Relaxed crystal structures

V6O13 (P-1), relaxed in HSE06:
{"group": "P-1", "cell": {"a": 6.245, "b": 3.654, "c": 10.133, "alpha": 90.13, "beta": 100.56, "gamma": 106.32}, "sites": [["V", "2i", 0.1703, 0.0891, 0.6407], ["V", "2i", 0.2912, 0.1926, 0.0052], ["V", "2i", 0.431, 0.2172, 0.3645], ["O", "1a", 0, 0, 0], ["O", "2i", 0.1159, 0.0567, 0.4047], ["O", "2i", 0.2221, 0.1195, 0.8028], ["O", "2i", 0.352, 0.1855, 0.2004], ["O", "2i", 0.4897, 0.2443, 0.5894], ["O", "2i", 0.639, 0.3189, 0.9993], ["O", "2i", 0.7618, 0.3779, 0.3833]]}

VO2 (P-1), relaxed in HSE06:
{"group": "P-1", "cell": {"a": 6.331, "b": 3.713, "c": 6.365, "alpha": 89.7, "beta": 106.31, "gamma": 107.43}, "sites": [["V", "2i", 0.6111, 0.8038, 0.7283], ["V", "2i", 0.7959, 0.951, 0.3163], ["O", "2i", 0.7272, 0.8619, 0.9936], ["O", "2i", 0.4731, 0.7384, 0.3459], ["O", "2i", 0.8857, 0.9409, 0.6283], ["O", "2i", 0.2689, 0.63, 0.7047]]}
